Relaxed structures: Fm-3m NaI(110) on C2/m Ga2O3(100)

3 cells of NaI(110) on 5 of Ga2O3(100), with [001] along [011]; the film is strained by +3.6% and −1.3% in the plane and −0.4% along its normal. The learned potential PET-MAD placed the film on the substrate, for up to three pairs of terminations. DFT then relaxed up to 6 Å on each side of the interface, with the rest of the substrate held and the rest of the film rigid, and the same atoms of each slab alone.

The interface (80 Ga, 24 I, 24 Na and 120 O atoms), relaxed in r2SCAN+rVV10:
248
Lattice="3.0397 5.807 0 -12.1587 5.807 0 0 0 53.76" pbc="T T F"
O -1.522 1.219 6.776
O -7.599 4.522 6.794
O -4.56 4.522 6.794
O -1.52 4.522 6.794
O 1.52 4.522 6.794
O -10.641 7.026 6.776
O -7.601 7.026 6.776
O -4.562 7.026 6.776
O -1.522 7.026 6.776
O -7.599 10.329 6.794
Ga -9.121 5.777 7.053
Ga -6.081 5.777 7.053
Ga -3.042 5.777 7.053
Ga -0.002 5.777 7.053
Ga -9.121 11.584 7.053
Ga -4.56 2.866 7.653
Ga -1.52 2.866 7.653
Ga -10.639 8.673 7.653
Ga -7.6 8.673 7.653
Ga -4.56 8.673 7.653
O -3.04 2.854 8.715
O -0.001 2.854 8.715
O -9.12 8.661 8.715
O -6.08 8.661 8.715
O -3.04 8.661 8.715
O -9.119 5.8 8.944
O -6.079 5.8 8.944
O -3.04 5.8 8.944
O 0 5.8 8.944
O -9.119 11.607 8.944
Ga -10.639 5.769 9.958
Ga -7.599 5.769 9.958
Ga -4.559 5.769 9.958
Ga -1.52 5.769 9.958
Ga 1.52 5.769 9.958
Ga -6.081 2.958 10.664
Ga -3.042 2.958 10.664
Ga -0.002 2.958 10.664
Ga -9.121 8.765 10.664
Ga -6.081 8.765 10.664
O -7.601 4.153 10.799
O -4.561 4.153 10.799
O -1.522 4.153 10.799
O 1.518 4.153 10.799
O -7.601 9.96 10.799
O -1.521 1.573 10.868
O -10.64 7.38 10.868
O -7.6 7.38 10.868
O -4.56 7.38 10.868
O -1.521 7.38 10.868
O -3.04 2.749 12.687
O 0 2.749 12.687
O -9.119 8.556 12.687
O -6.079 8.556 12.687
O -3.04 8.556 12.687
O 0 0.141 12.775
O -9.119 5.948 12.775
O -6.079 5.948 12.775
O -3.04 5.948 12.775
O 0 5.948 12.775
Ga -1.52 1.353 12.855
Ga -10.639 7.16 12.855
Ga -7.599 7.16 12.855
Ga -4.559 7.16 12.855
Ga -1.52 7.16 12.855
Ga -6.079 4.341 13.663
Ga -3.04 4.341 13.663
Ga 0 4.341 13.663
Ga -9.119 10.148 13.663
Ga -6.079 10.148 13.663
O -7.599 4.299 14.702
O -4.559 4.299 14.702
O -1.52 4.299 14.702
O 1.52 4.299 14.702
O -7.599 10.106 14.702
O -1.52 1.485 14.786
O -10.639 7.292 14.786
O -7.599 7.292 14.786
O -4.559 7.292 14.786
O -1.52 7.292 14.786
Ga 0 1.442 15.824
Ga -9.119 7.249 15.824
Ga -6.079 7.249 15.824
Ga -3.04 7.249 15.824
Ga 0 7.249 15.824
Ga -7.599 4.431 16.632
Ga -4.559 4.431 16.632
Ga -1.52 4.431 16.632
Ga 1.52 4.431 16.632
Ga -7.599 10.237 16.632
O -9.119 5.643 16.712
O -6.079 5.643 16.712
O -3.04 5.643 16.712
O 0 5.643 16.712
O -9.119 11.45 16.712
O -6.079 3.035 16.8
O -3.04 3.035 16.8
O 0 3.035 16.8
O -9.119 8.842 16.8
O -6.079 8.842 16.8
O -7.599 4.206 18.629
O -4.559 4.206 18.629
O -1.52 4.206 18.629
O 1.52 4.206 18.629
O -7.599 10.013 18.629
O -1.52 1.599 18.717
O -10.639 7.405 18.717
O -7.599 7.406 18.717
O -4.559 7.405 18.717
O -1.52 7.405 18.717
Ga -3.04 2.811 18.797
Ga 0 2.811 18.797
Ga -9.119 8.618 18.797
Ga -6.079 8.618 18.797
Ga -3.04 8.618 18.797
Ga -10.639 5.799 19.605
Ga -7.599 5.799 19.605
Ga -4.559 5.799 19.605
Ga -1.52 5.799 19.605
Ga 1.52 5.799 19.605
O -9.119 5.756 20.643
O -6.079 5.756 20.643
O -3.04 5.756 20.643
O 0 5.756 20.643
O -9.119 11.563 20.643
O -6.079 2.942 20.727
O -3.04 2.942 20.727
O 0 2.942 20.727
O -9.119 8.749 20.727
O -6.079 8.749 20.727
Ga -4.559 2.9 21.766
Ga -1.52 2.9 21.766
Ga -10.639 8.707 21.766
Ga -7.599 8.707 21.766
Ga -4.559 8.707 21.766
Ga 0 0.081 22.574
Ga -9.119 5.888 22.574
Ga -6.079 5.888 22.574
Ga -3.04 5.888 22.574
Ga 0 5.888 22.574
O -1.52 1.293 22.654
O -7.599 4.492 22.742
O -4.559 4.492 22.742
O -1.52 4.492 22.742
O 1.52 4.492 22.742
O -10.639 7.1 22.654
O -7.599 7.1 22.654
O -4.559 7.1 22.654
O -1.52 7.1 22.654
O -7.599 10.299 22.742
O -6.081 5.652 24.543
O -6.065 3.078 24.628
O -9.13 5.67 24.561
O -3.032 5.653 24.553
O 0.013 5.667 24.579
O -9.13 8.893 24.615
O -6.08 8.906 24.596
O -9.126 11.488 24.579
O -3.03 3.059 24.661
O -0.011 3.072 24.676
Ga -7.594 4.278 24.735
Ga -4.544 4.267 24.747
Ga -7.612 10.095 24.746
Ga -1.52 4.274 24.758
Ga 1.515 4.279 24.755
Ga -6.083 7.282 25.402
Ga -3.005 1.457 25.546
Ga -9.145 7.282 25.468
Ga -3.016 7.269 25.463
Ga -0.027 1.462 25.557
O -4.572 7.217 26.424
O -7.588 7.283 26.434
O -1.519 7.182 26.507
O -10.635 7.286 26.527
O -1.521 1.427 26.621
O -7.596 4.386 26.663
O -4.548 4.409 26.685
O -1.538 4.381 26.71
O 1.539 4.379 26.706
O -7.613 10.168 26.688
Ga -9.116 4.366 27.715
Ga -6.078 4.379 27.721
Ga 0.002 4.363 27.721
Ga -3.053 4.364 27.773
Ga -9.109 10.178 27.777
Ga -7.578 7.256 28.305
Ga -4.576 7.284 28.292
Ga -10.625 7.256 28.433
Ga -1.535 7.258 28.402
O -3.07 8.48 28.428
O -9.075 6.051 28.465
O 0.025 0.205 28.637
Ga -1.518 1.462 28.599
O -3.082 2.701 28.591
O -6.064 6.019 28.617
O -6.084 8.527 28.596
O 0.068 2.772 28.69
O -0.073 5.935 28.736
O -3.09 5.984 28.747
O -9.065 8.557 28.747
Na -0.069 4.561 31.051
Na -8.28 8.713 31.243
Na -4.111 5.996 31.278
I -1.581 1.607 31.42
I -5.654 3.301 31.493
I -9.8 5.667 31.494
I -6.189 7.387 33.33
I 1.875 3.614 33.479
Na -7.711 4.489 33.483
I -2.068 5.364 33.481
Na -3.679 2.499 33.636
Na -11.729 6.478 33.662
Na -4.174 6.438 35.719
Na -8.188 8.346 35.718
I -1.627 1.587 35.819
I -5.692 3.53 35.819
Na -0.1 4.487 35.814
I -9.709 5.446 35.824
Na -3.648 2.553 38.039
Na -7.701 4.488 38.039
I -2.129 5.456 38.039
Na -11.754 6.424 38.039
I -6.182 7.392 38.039
I -10.235 9.327 38.039
I -1.622 1.585 40.287
I -5.675 3.52 40.287
Na -0.102 4.488 40.287
I -9.728 5.456 40.287
Na -4.155 6.424 40.287
Na -8.208 8.36 40.287
Na -3.648 2.553 42.534
Na -7.701 4.488 42.534
I -2.129 5.456 42.534
Na -11.754 6.424 42.534
I -6.182 7.392 42.534
I -10.235 9.327 42.534
I -1.623 1.591 44.752
I -5.676 3.526 44.752
I -9.729 5.462 44.752
Na -0.096 4.495 44.874
Na -4.149 6.431 44.874
Na -8.202 8.367 44.874
Na -3.65 2.565 46.807
Na -7.703 4.5 46.807
Na -11.756 6.436 46.807
I -2.126 5.462 47.047
I -6.179 7.397 47.047
I -10.232 9.333 47.047

The strained slab of Fm-3m NaI(110) alone (24 I and 24 Na atoms), relaxed in r2SCAN+rVV10:
48
Lattice="3.0397 5.807 0 -12.1587 5.807 0 0 0 28.8" pbc="T T F"
I -1.613 1.585 6.522
I -5.666 3.521 6.522
I -9.719 5.456 6.522
Na -0.099 4.491 6.781
Na -4.152 6.426 6.781
Na -8.205 8.362 6.781
Na -3.639 2.55 8.689
Na -7.692 4.485 8.689
Na -11.745 6.421 8.689
I -2.123 5.457 8.838
I -6.175 7.393 8.838
I -10.228 9.329 8.838
I -1.614 1.58 11.025
I -5.667 3.516 11.025
I -9.72 5.452 11.025
Na -0.097 4.482 11.073
Na -4.149 6.418 11.073
Na -8.202 8.353 11.073
Na -3.64 2.546 13.269
Na -7.693 4.481 13.269
I -2.12 5.449 13.269
Na -11.746 6.417 13.269
I -6.173 7.385 13.269
I -10.226 9.32 13.269
I -1.613 1.578 15.517
I -5.666 3.514 15.517
Na -0.093 4.481 15.517
I -9.719 5.449 15.517
Na -4.146 6.417 15.517
Na -8.199 8.353 15.517
Na -3.64 2.546 17.765
Na -7.693 4.481 17.765
I -2.12 5.449 17.765
Na -11.746 6.417 17.765
I -6.173 7.385 17.765
I -10.226 9.32 17.765
I -1.614 1.584 19.982
I -5.667 3.52 19.982
I -9.72 5.455 19.982
Na -0.087 4.488 20.104
Na -4.14 6.424 20.104
Na -8.193 8.36 20.104
Na -3.642 2.558 22.038
Na -7.694 4.494 22.038
Na -11.747 6.429 22.038
I -2.117 5.455 22.278
I -6.17 7.391 22.278
I -10.223 9.326 22.278
